Relaxed structures from a DFT study of these cases:
- C on O's site with added F near the interface of amorphous Al2O3 on amorphous InGaZnO4
- C on O's site near the interface of amorphous Al2O3 on amorphous InGaZnO4

They can include metastable forms and reference structures, such as a clean host or a free molecule. Learned potentials proposed many of the starting structures, and made any amorphous part.

A periodic cell (Al52CGa20In20O157Zn20, charge +1, net moment 1 μB), relaxed in r2SCAN:
270
Lattice="11 0 0 0 11 0 0 0 25.6374" pbc="T T T"
Ga 8.277 3.704 0.305
O 7.595 9.454 0.276
O 0.272 9.904 0.287
In 2.566 3.902 0.501
Zn 6.882 0.216 0.599
Zn 3.594 0.466 0.661
O 5.721 7.169 0.706
O 8.98 5.287 1.044
Ga 5.688 5.257 1.053
In 10.952 6.115 1.086
In 3.554 7.466 1.112
O 1.383 7.691 1.136
In 9.424 9.047 1.13
O 5.881 3.162 1.192
O 3.843 5.34 1.346
O 3.111 2.148 1.6
O 9.018 2.616 1.615
O 3.354 9.735 1.555
Zn 10.923 2.855 1.69
O 0.386 0.942 1.78
Zn 1.493 9.612 1.864
O 5.687 0.205 2.193
O 0.88 4.456 2.163
O 9.764 7.438 2.541
Ga 5.768 1.99 2.553
O 8.85 10.382 2.727
O 6.427 5.458 2.833
Zn 8.545 5.696 2.908
O 4.346 7.703 3.102
Ga 10.428 0.222 3.17
Ga 2.842 1.923 3.378
In 4.38 9.864 3.404
Zn 8.736 2.745 3.509
O 0.521 9.68 3.566
O 1.288 6.712 3.774
O 7.07 1.859 3.89
O 4.589 2.588 3.885
Zn 4.996 4.598 3.926
Ga 1.371 4.84 3.915
In 6.2 7.293 4.007
Ga 10.898 7.893 3.95
O 2.974 0.27 4.113
O 1.639 2.915 4.28
O 9.216 4.429 4.256
O 9.974 1.439 4.429
Zn 3.088 7.057 4.546
In 7.626 10.874 4.516
O 3.229 5.074 4.57
O 6.086 9.37 4.608
O 8.011 6.925 4.928
Zn 1.757 10.088 5.1
O 3.209 8.828 5.295
Ga 5.711 2.245 5.473
Zn 10.965 2.701 5.529
O 6.204 4.059 5.49
O 10.74 7.996 5.744
O 0.695 4.692 5.757
O 5.187 6.713 5.816
In 8.187 5.012 5.928
O 8.948 10.149 5.94
O 6.588 0.812 6.184
In 2.636 3.81 6.205
O 4.123 2.289 6.591
Zn 0.259 6.319 6.647
In 8.769 8.185 6.601
In 4.862 8.616 6.572
O 1.087 10.491 6.874
O 1.345 2.316 7.007
Zn 5.511 5.214 6.998
O 9.616 2.394 7.15
Zn 2.705 0.799 7.267
O 9.371 6.211 7.29
In 10.02 0.203 7.374
O 6.849 8.711 7.631
O 4.241 10.419 7.62
O 1.692 7.143 7.671
O 3.83 4.652 7.841
O 7.243 4.617 7.868
Ga 1.067 8.848 7.861
In 6.373 10.861 8.046
Ga 4.344 2.837 8.433
O 10.261 8.979 8.396
In 7.963 2.638 8.495
In 0.164 3.014 8.62
O 4.355 7.816 8.636
O 8.316 0.335 8.701
O 5.977 1.917 8.701
Zn 3.009 6.294 8.826
Zn 8.648 5.61 8.999
O 3.024 1.627 9.125
Ga 3.851 9.539 9.285
O 2.031 9.58 9.322
O 10.856 0.989 9.352
O 9.421 3.895 9.546
In 6.293 7.839 9.585
O 1.538 4.091 9.709
Zn 1.589 0.292 9.968
O 8.328 7.289 9.99
Ga 10.02 8.121 10.046
O 5.568 9.917 9.995
O 4.494 3.404 10.269
O 0.139 6.808 10.438
In 9.252 0.4 10.639
O 6.098 5.982 10.603
Zn 5.864 1.926 10.668
O 7.845 1.989 10.735
Ga 2.632 2.862 10.655
O 3.337 6.299 10.839
Ga 4.69 4.936 11.335
O 9.81 9.53 11.289
O 1.853 1.391 11.484
In 1.129 5.404 11.497
In 9.135 3.32 11.622
Zn 7.626 6.551 11.806
O 3.337 9.432 11.751
Ga 3.955 7.638 11.965
O 2.713 4.076 12.089
Zn 5.196 10.223 12.119
O 5.201 1.112 12.204
O 5.733 8.17 12.194
O 10.968 3.747 12.277
O 8.296 4.936 12.494
O 9.955 1.226 12.63
Ga 0.817 1.36 12.963
C 5.204 4.127 13.104
O 8.278 7.927 13.127
Ga 9.789 9.026 13.087
Ga 2.249 9.263 13.315
O 0.52 8.386 13.406
O 3.107 7.462 13.541
Ga 5.738 2.206 13.561
O 0.779 5.671 13.648
O 7.56 2.559 13.845
Zn 3.198 3.612 13.815
Ga 6.659 8.462 13.836
O 5.999 4.862 13.904
O 1.464 10.892 13.886
O 6.296 10.246 14.016
Al 0.119 4.112 14.071
Al 7.89 4.372 14.099
O 1.213 2.661 14.216
O 9.482 10.122 14.532
Al 0.66 7.088 14.625
In 9.108 1.257 14.717
O 9.505 3.883 14.813
O 3.086 9.365 15.086
O 7.643 5.757 15.184
O 5.263 1.571 15.299
O 5.745 7.657 15.265
Al 3.57 7.608 15.369
O 4.031 5.851 15.492
Al 6.135 0.02 15.595
Al 5.798 5.756 15.562
O 10.192 7.391 15.564
Al 1.917 10.558 15.644
O 3.116 3.51 15.75
O 1.89 6.937 15.838
O 0.718 4.338 16.028
Al 9.821 9.142 15.988
Al 1.332 2.576 16.084
Al 2.444 5.218 16.134
O 7.754 0.483 16.177
Al 8.694 6.673 16.235
O 2.27 1.119 16.283
O 10.524 1.977 16.282
Al 4.643 2.844 16.429
O 8.198 8.433 16.406
O 0.442 9.808 16.383
O 5.803 4.181 16.595
Al 9.807 3.647 16.676
O 5.523 9.85 16.769
Al 6.496 8.286 16.948
O 8.088 2.951 17.222
O 9.037 5.245 17.255
O 3.944 7.791 17.321
O 6.748 6.461 17.396
Al 7.283 4.527 17.548
O 2.718 10.277 17.689
Al 7.881 1.283 17.762
O 4.296 2.063 17.934
O 2.514 5.279 17.893
Al 4.188 9.429 17.854
O 1.526 2.652 18.042
Al 2.634 1.14 18.147
Al 0.969 9.665 18.096
Al 2.738 6.967 18.355
O 10.345 3.564 18.495
O 6.483 0.636 18.639
O 1.379 8.037 18.591
O 10.208 9.179 18.612
O 9.327 0.905 18.723
Al 1.162 4.378 18.693
O 6.71 8.58 18.727
Al 10.898 1.87 18.758
O 0.871 0.29 18.861
O 0.135 5.817 18.948
Al 9.454 5.12 19.217
Al 7.209 6.873 19.174
O 7.466 4.814 19.309
O 8.951 6.921 19.347
Al 10.707 7.523 19.317
Al 5.128 1.608 19.479
O 4.537 9.437 19.642
Al 9.474 10.393 19.661
Al 6.371 10.052 19.797
O 3.348 0.982 19.874
O 3.47 6.797 19.956
O 1.907 4.272 20.367
O 5.964 6.461 20.381
O 0.455 1.979 20.496
O 6.007 2.874 20.455
O 7.985 10.253 20.504
Al 0.97 0.246 20.758
Al 6.18 4.688 20.785
Al 4.842 7.832 20.752
O 5.567 0.433 20.878
O 9.775 4.753 20.939
O 2.077 9.82 20.869
Al 3.755 10.566 20.935
O 0.109 7.547 21.044
Al 2.967 5.528 21.072
O 10.423 10.453 21.109
Al 1.327 3.048 21.52
O 6.19 8.86 21.464
O 4.391 4.625 21.645
Al 6.61 1.719 21.817
Al 0.052 5.832 21.823
Al 1.679 8.219 21.802
O 3.615 8.249 22.038
Al 7.608 9.658 22.127
O 8.287 2.361 22.238
O 1.821 6.309 22.162
O 7.21 4.883 22.305
Al 8.898 4.219 22.397
O 2.71 2.493 22.534
O 1.006 0.519 22.559
O 0.413 3.994 22.652
O 3.868 10.96 22.747
Al 4.161 3.423 22.93
Al 10.61 10.274 22.895
O 7 0.132 23.005
O 9.06 9.094 22.988
O 5.631 2.459 23.12
O 9.78 5.963 23.096
Al 2.481 0.881 23.338
O 0.782 8.907 23.301
Al 6.591 5.758 23.723
O 5.034 6.434 23.658
Al 4.147 7.901 23.663
Al 5.357 10.811 23.702
Al 9.27 7.483 23.771
Al 8.707 1.716 23.857
O 10.001 0.53 24.206
O 9.314 3.535 24.212
O 7.583 7.164 24.22
Al 0.1 3.906 24.348
O 5.374 9.122 24.269
O 4.071 3.491 24.701
O 2.828 8.03 24.785
O 2.145 0.519 24.987
Al 5.714 2.639 25.012
Al 1.051 8.409 25.03
O 6.681 4.582 25.1
O 5.186 0.813 25.163
O 7.498 1.932 25.158
O 1.03 5.124 25.189
O 10.268 7.675 25.23
Al 6.56 8.209 25.234
O 0.573 2.563 25.388
Al 0.445 0.73 25.544

A periodic cell (Al52CGa20In20O157Zn20, charge +4), relaxed in HSE06:
270
Lattice="11 0 0 0 11 0 0 0 25.6374" pbc="T T T"
O 7.541 9.461 0.24
O 0.233 9.899 0.238
Ga 8.302 3.762 0.265
In 2.606 3.932 0.512
O 5.653 7.207 0.643
Zn 6.901 0.232 0.657
Zn 3.518 0.527 0.67
Ga 5.687 5.323 1.04
In 9.38 9.064 1.009
O 5.805 3.242 1.143
O 9.001 5.296 1.129
In 10.958 6.119 1.147
In 3.558 7.505 1.101
O 1.38 7.704 1.153
O 3.837 5.377 1.373
O 9.1 2.656 1.543
Zn 0.005 2.89 1.6
O 0.407 0.955 1.73
O 3.066 2.17 1.723
O 3.28 9.88 1.719
Zn 1.409 9.639 1.814
O 0.935 4.452 2.255
O 5.78 0.286 2.377
Ga 5.659 2.119 2.51
O 9.647 7.54 2.515
O 8.755 10.575 2.454
O 6.388 5.622 2.841
Zn 8.399 5.908 2.889
Ga 10.314 0.321 3.027
O 4.288 7.742 3.123
Zn 8.72 2.932 3.362
Ga 2.815 2.037 3.517
O 0.352 9.742 3.485
In 4.253 9.918 3.539
O 7.054 2.163 3.746
O 1.061 6.727 3.799
O 4.556 2.751 3.882
Zn 4.945 4.75 3.884
Ga 10.714 7.976 3.948
Ga 1.413 4.899 3.996
In 7.363 10.954 4.068
O 9.369 4.455 4.348
Zn 2.878 7.16 4.311
In 6.015 7.394 4.304
O 10.003 1.492 4.412
O 2.946 0.446 4.478
O 1.642 3.002 4.538
O 5.989 9.465 4.546
O 3.21 5.217 4.636
O 7.939 6.967 4.921
Zn 1.491 10.085 5.02
O 2.972 8.877 5.199
Zn 10.736 3.246 5.33
Ga 5.857 2.527 5.378
O 6.2 4.356 5.465
O 8.697 10.102 5.508
O 10.649 8.156 5.752
O 6.754 1.019 5.887
In 8.21 5.114 5.913
O 0.852 4.873 5.995
O 5.139 6.934 6.194
In 9.802 0.587 6.391
In 2.737 3.925 6.367
Zn 3.05 0.822 6.529
O 4.344 2.368 6.521
In 8.662 8.287 6.545
Zn 0.304 6.566 6.725
O 0.789 10.778 6.689
O 9.992 2.613 7.042
In 3.857 8.306 6.987
Zn 5.67 5.367 7.298
O 9.364 6.371 7.333
O 4.266 10.416 7.456
In 6.45 10.834 7.48
O 1.721 7.745 7.637
O 2.199 2.307 7.73
O 7.451 4.428 7.754
O 3.986 4.565 7.927
O 7.059 8.87 7.853
Ga 0.833 9.38 7.887
O 8.486 0.51 8.09
Ga 4.218 2.497 8.475
In 8.064 2.568 8.477
O 6.042 1.731 8.622
In 0.357 3.084 8.64
O 10.127 9.187 8.625
Zn 8.633 5.495 8.954
O 4.114 8.26 9.117
O 1.963 9.837 9.343
O 5.739 6.018 9.38
Ga 3.933 10.149 9.354
O 1.53 4.503 9.503
O 9.44 3.804 9.6
Zn 2.17 7.683 9.62
In 6.28 8 9.598
O 3.672 0.989 9.723
O 10.945 1.326 9.71
Ga 4.118 5.168 9.702
In 9.428 10.995 9.904
Zn 1.668 0.639 10.012
O 8.345 7.086 10.126
Ga 9.934 8.056 10.098
O 4.336 3.397 10.192
O 5.706 10.074 10.263
Zn 6.248 1.01 10.43
O 0.453 7.16 10.466
O 8.098 1.501 10.596
O 3.161 6.279 10.897
In 0.942 5.316 11.245
O 9.711 9.476 11.306
Ga 3.683 2.165 11.39
In 9.273 2.905 11.587
O 2.043 1.51 11.706
Zn 7.81 6.397 11.914
Ga 4.12 7.51 11.935
O 3.443 9.293 11.898
O 5.953 7.671 12.036
O 5.19 1.24 12.139
O 10.9 3.92 12.281
O 8.093 4.577 12.307
Zn 5.125 10.25 12.269
O 3.773 3.703 12.788
O 10.086 1.288 12.871
Ga 0.927 1.283 13.116
Ga 9.837 9.002 13.095
O 8.369 7.809 13.188
C 4.978 3.82 13.257
O 0.577 8.246 13.384
Ga 2.27 9.159 13.369
O 5.392 4.956 13.529
O 1.142 5.557 13.607
O 3.327 7.302 13.559
Ga 5.897 2.117 13.658
Zn 3.131 5.38 13.709
Ga 6.684 8.283 13.767
O 7.665 2.444 13.911
O 6.216 10.08 13.918
O 1.51 10.762 13.949
Al 8.072 4.201 14.009
Al 0.242 4.058 14.077
O 1.22 2.633 14.264
Al 0.698 6.969 14.631
O 9.533 9.978 14.589
In 9.251 1.104 14.816
O 9.618 3.971 14.785
O 7.503 5.592 14.949
O 3.114 9.239 15.078
O 5.733 7.564 15.221
O 5.258 1.421 15.261
O 4.028 5.757 15.541
O 10.187 7.199 15.478
Al 3.631 7.559 15.486
Al 6.134 10.882 15.558
Al 5.806 5.692 15.689
Al 1.973 10.442 15.732
O 1.939 6.832 15.817
O 3.088 3.466 15.889
Al 9.858 8.955 16.024
O 7.747 0.34 16.13
Al 1.435 2.556 16.079
O 0.716 4.321 16.069
Al 8.638 6.488 16.051
O 2.273 1.038 16.305
O 10.559 1.939 16.3
Al 2.432 5.091 16.283
O 8.203 8.241 16.325
Al 4.58 2.72 16.405
O 0.482 9.634 16.38
O 5.831 4.026 16.485
Al 9.864 3.599 16.667
O 5.522 9.723 16.719
Al 6.523 8.194 16.926
O 8.941 5.131 17.142
O 8.109 2.795 17.179
O 6.665 6.337 17.281
O 3.945 7.706 17.354
Al 7.283 4.317 17.527
O 2.729 10.166 17.642
Al 7.876 1.141 17.735
O 4.32 1.939 17.926
Al 4.22 9.355 17.878
O 2.506 5.245 18.004
O 1.521 2.6 18.065
Al 0.969 9.576 18.111
Al 2.629 1.072 18.164
Al 2.742 6.92 18.444
O 10.31 3.501 18.491
O 6.481 0.509 18.621
O 1.366 7.957 18.618
O 10.183 9.087 18.56
O 9.338 0.796 18.677
Al 10.891 1.799 18.719
Al 1.13 4.311 18.739
O 6.704 8.463 18.684
O 0.886 0.218 18.83
O 0.079 5.742 18.894
Al 7.177 6.743 19.128
Al 9.423 5.04 19.225
O 7.434 4.725 19.255
O 8.912 6.821 19.304
Al 10.668 7.432 19.301
Al 5.133 1.496 19.48
O 4.551 9.354 19.644
Al 9.474 10.305 19.641
Al 6.379 9.946 19.806
O 3.358 0.877 19.869
O 3.465 6.753 20.028
O 5.943 6.369 20.345
O 1.851 4.252 20.412
O 0.451 1.919 20.467
O 5.987 2.797 20.455
O 7.993 10.169 20.492
Al 0.969 0.193 20.737
Al 6.135 4.61 20.796
Al 4.857 7.755 20.79
O 5.583 0.348 20.88
O 9.753 4.7 20.944
O 2.058 9.763 20.851
O 0.091 7.465 21.02
Al 3.753 10.465 20.96
Al 2.942 5.477 21.122
O 10.431 10.384 21.075
O 6.217 8.778 21.444
Al 1.283 2.991 21.528
O 4.37 4.56 21.661
Al 6.599 1.662 21.82
Al 0.046 5.777 21.828
Al 1.653 8.175 21.784
O 3.612 8.285 22.028
Al 7.599 9.624 22.131
O 1.812 6.297 22.196
O 8.256 2.35 22.258
O 7.175 4.851 22.3
Al 8.864 4.198 22.401
O 0.983 0.474 22.541
O 2.673 2.449 22.533
O 0.414 3.984 22.656
O 3.863 10.951 22.755
Al 4.133 3.348 22.926
Al 10.594 10.239 22.869
O 6.999 0.109 23.01
O 9.059 9.078 22.99
O 5.591 2.368 23.135
O 9.763 5.927 23.093
Al 2.455 0.838 23.317
O 0.761 8.865 23.281
O 5.031 6.48 23.597
Al 6.575 5.776 23.695
Al 4.131 7.94 23.655
Al 5.348 10.856 23.727
Al 9.273 7.459 23.753
Al 8.679 1.706 23.867
O 9.983 0.528 24.188
O 9.313 3.534 24.218
O 7.576 7.175 24.197
O 5.35 9.154 24.245
Al 0.101 3.915 24.346
O 4.057 3.475 24.695
O 2.828 8.071 24.811
O 2.127 0.496 24.973
Al 5.704 2.63 25.013
Al 1.032 8.393 25.009
O 6.706 4.646 25.107
O 5.178 0.805 25.246
O 7.479 1.957 25.175
O 10.268 7.641 25.225
Al 6.528 8.222 25.178
O 0.602 2.555 25.341
O 1.01 5.099 25.264
Al 0.418 0.731 25.482

A periodic cell (Al52CGa20In20O157Zn20, charge +3, net moment 1 μB), relaxed in HSE06:
270
Lattice="11 0 0 0 11 0 0 0 25.6374" pbc="T T T"
O 7.569 9.489 0.249
O 0.247 9.928 0.25
Ga 8.29 3.769 0.302
In 2.589 3.972 0.493
Zn 6.904 0.257 0.649
O 5.653 7.212 0.581
Zn 3.54 0.553 0.663
Ga 5.685 5.34 1.05
O 8.979 5.339 1.067
In 10.95 6.148 1.128
In 3.564 7.537 1.071
O 1.387 7.724 1.122
In 9.398 9.085 1.061
O 5.861 3.264 1.171
O 3.836 5.411 1.322
O 3.087 2.223 1.639
O 9.089 2.689 1.6
Zn 10.991 2.916 1.61
O 3.325 9.843 1.618
O 0.415 0.988 1.739
Zn 1.45 9.65 1.827
O 0.921 4.503 2.18
O 5.816 0.307 2.344
Ga 5.779 2.135 2.547
O 9.646 7.546 2.533
O 8.805 10.583 2.499
O 6.389 5.623 2.838
Zn 8.449 5.814 2.907
Ga 10.374 0.318 3.067
O 4.306 7.739 3.076
Ga 2.843 2.031 3.428
Zn 8.833 2.884 3.486
O 0.395 9.74 3.498
In 4.277 9.913 3.479
O 1.061 6.745 3.741
O 7.137 2.109 3.801
O 4.591 2.711 3.879
Zn 4.975 4.727 3.917
Ga 1.345 4.903 3.958
Ga 10.729 7.992 3.965
In 7.376 10.941 4.096
O 2.937 0.394 4.216
O 9.325 4.558 4.245
Zn 2.884 7.149 4.249
In 6.045 7.371 4.257
O 1.659 3.035 4.363
O 10.106 1.459 4.487
O 6.018 9.431 4.466
O 3.21 5.214 4.582
O 7.905 6.927 5.025
Zn 1.603 10.181 5.001
O 2.97 8.847 5.151
Ga 5.738 2.459 5.445
O 6.164 4.269 5.493
Zn 0.111 2.966 5.621
O 8.666 10.073 5.557
O 10.624 8.151 5.772
O 6.636 0.964 5.92
O 0.837 4.905 5.886
In 8.275 5.022 5.927
O 5.115 6.87 6.108
In 2.775 4.024 6.325
In 9.784 0.528 6.447
O 4.174 2.354 6.602
In 8.64 8.225 6.59
Zn 0.269 6.542 6.695
O 0.859 10.745 6.729
In 3.889 8.276 6.913
Zn 2.735 0.912 7.025
O 9.76 2.582 7.041
O 1.521 2.527 7.153
Zn 5.7 5.373 7.241
O 4.297 10.35 7.324
O 9.376 6.308 7.378
In 6.43 10.769 7.525
O 1.734 7.658 7.616
O 7.438 4.376 7.742
O 7.092 8.83 7.941
Ga 0.847 9.282 7.874
O 4.003 4.55 7.984
O 8.449 0.41 8.117
In 8.061 2.512 8.474
Ga 4.398 2.561 8.523
O 10.167 9.087 8.649
O 6.066 1.732 8.68
In 0.213 3.012 8.718
O 3.289 1.066 9.032
Zn 8.52 5.479 8.995
O 4.182 8.259 9.01
Ga 3.909 10.177 9.188
O 5.932 6.024 9.284
O 1.99 9.727 9.352
O 10.937 1.158 9.634
O 9.411 3.764 9.619
Zn 2.256 7.598 9.579
In 6.254 8.037 9.691
Ga 4.375 5.196 9.753
In 9.38 10.889 9.923
O 1.562 3.977 9.955
Zn 1.647 0.493 10.088
Ga 10.034 7.946 10.128
O 4.315 3.389 10.245
O 8.416 7.041 10.221
O 5.528 10.21 10.202
O 0.53 6.978 10.451
Zn 6.169 1.125 10.566
O 8.092 1.439 10.58
O 3.319 6.36 10.739
Ga 2.712 3.056 11.15
O 9.802 9.396 11.319
In 9.275 2.783 11.615
In 0.953 5.298 11.584
O 2.135 1.408 11.686
Ga 4.095 7.501 11.973
O 5.922 7.792 11.986
O 3.341 9.236 11.989
O 5.752 4.698 12.053
Zn 8.086 6.372 12.05
O 5.174 1.262 12.183
O 0.005 3.566 12.294
Zn 4.893 10.387 12.318
O 8.423 4.576 12.382
O 2.58 4.288 12.489
O 10.096 1.098 12.852
C 5.352 4.163 13.027
Ga 0.937 1.281 13.072
Ga 9.816 9.063 13.136
O 8.358 7.862 13.269
Ga 2.171 9.137 13.42
Ga 5.827 2.196 13.569
O 3.413 7.069 13.579
O 0.506 8.263 13.554
O 7.651 2.329 13.735
O 0.347 5.642 13.674
Ga 6.629 8.329 13.723
Zn 3.645 5.071 13.785
O 6.128 10.102 13.927
Al 8.079 4.054 14.008
O 1.555 10.789 13.974
Al 0.153 3.948 14.074
O 1.111 2.514 14.374
O 9.545 10.027 14.638
O 7.01 5.184 14.677
In 9.266 1.154 14.808
Al 0.511 6.939 14.79
O 9.559 3.607 14.855
O 3.071 9.153 15.083
O 5.287 1.564 15.255
O 5.806 7.598 15.258
Al 3.63 7.48 15.422
Al 6.11 10.967 15.51
O 4.126 5.712 15.603
O 1.952 6.715 15.729
Al 2.018 10.457 15.734
O 3.1 3.46 15.854
Al 5.872 5.708 15.851
O 10.238 7.314 15.944
O 7.729 0.378 16.103
Al 1.455 2.509 16.129
O 0.691 4.261 16.127
Al 9.896 9.103 16.103
O 2.366 1.03 16.345
Al 2.416 5.054 16.261
O 0.526 9.738 16.439
O 10.619 1.844 16.525
Al 4.592 2.76 16.468
O 8.267 8.498 16.568
Al 9.898 3.53 16.693
O 5.508 9.812 16.708
O 5.773 4.086 16.8
Al 6.544 8.325 16.878
Al 8.838 6.793 16.959
O 8.919 5.026 17.067
O 6.859 6.45 17.245
O 8.135 2.71 17.256
O 3.99 7.686 17.332
Al 7.336 4.2 17.588
Al 7.878 1.056 17.747
O 2.783 10.154 17.684
Al 4.267 9.335 17.89
O 4.34 1.925 17.965
O 2.526 5.229 17.991
O 1.584 2.603 18.089
Al 1.058 9.591 18.146
Al 2.673 1.06 18.202
Al 2.829 6.888 18.433
O 10.331 3.49 18.528
Al 10.897 1.754 18.606
O 1.451 7.931 18.583
O 10.297 9.09 18.641
O 6.486 0.468 18.655
O 9.339 0.729 18.689
Al 1.159 4.285 18.733
O 6.609 8.46 18.693
O 0.934 0.233 18.84
O 8.936 6.86 18.849
O 0.089 5.731 18.878
Al 7.127 6.752 19.096
Al 9.455 4.986 19.199
O 7.495 4.783 19.268
Al 10.809 7.439 19.256
Al 5.15 1.483 19.513
O 4.54 9.355 19.679
Al 9.496 10.278 19.676
Al 6.367 9.948 19.839
O 3.381 0.864 19.919
O 3.505 6.737 20.041
O 0.438 1.94 20.432
O 6.025 2.815 20.447
O 1.843 4.271 20.423
O 5.969 6.373 20.357
O 8.007 10.07 20.486
Al 0.951 0.232 20.737
Al 6.135 4.614 20.831
Al 4.868 7.758 20.826
O 2 9.761 20.827
O 5.632 0.362 20.914
O 9.697 4.828 20.935
O 0.061 7.472 20.994
Al 3.71 10.416 20.991
Al 2.944 5.479 21.134
O 10.414 10.435 21.117
Al 1.257 2.992 21.519
O 6.213 8.778 21.483
O 4.375 4.553 21.654
Al 6.63 1.683 21.825
Al 0.035 5.806 21.837
Al 1.627 8.205 21.794
O 3.596 8.369 22.009
O 1.804 6.33 22.178
Al 7.603 9.63 22.155
O 8.28 2.382 22.254
O 7.178 4.872 22.315
Al 8.876 4.236 22.422
O 0.997 0.509 22.535
O 2.653 2.496 22.547
O 0.341 3.991 22.621
O 3.858 10.98 22.758
Al 4.139 3.353 22.931
Al 10.593 10.279 22.896
O 7.035 0.135 23.018
O 9.064 9.095 23.008
O 5.601 2.376 23.126
O 9.77 5.962 23.11
Al 2.457 0.877 23.326
O 0.75 8.89 23.28
O 5.03 6.539 23.459
Al 4.144 8.001 23.635
Al 6.553 5.808 23.698
Al 5.363 10.91 23.714
Al 9.268 7.484 23.784
Al 8.694 1.74 23.873
O 9.993 0.556 24.191
O 9.3 3.564 24.224
O 7.566 7.2 24.192
O 5.37 9.2 24.237
Al 0.085 3.938 24.338
O 4.073 3.506 24.687
O 2.828 8.092 24.769
O 2.129 0.526 24.973
Al 5.719 2.679 25.026
Al 1.037 8.424 25.016
O 6.666 4.653 25.084
O 5.193 0.847 25.23
O 7.494 1.987 25.179
O 1.008 5.137 25.207
O 10.267 7.68 25.236
Al 6.547 8.268 25.183
O 0.583 2.58 25.333
Al 0.429 0.758 25.506
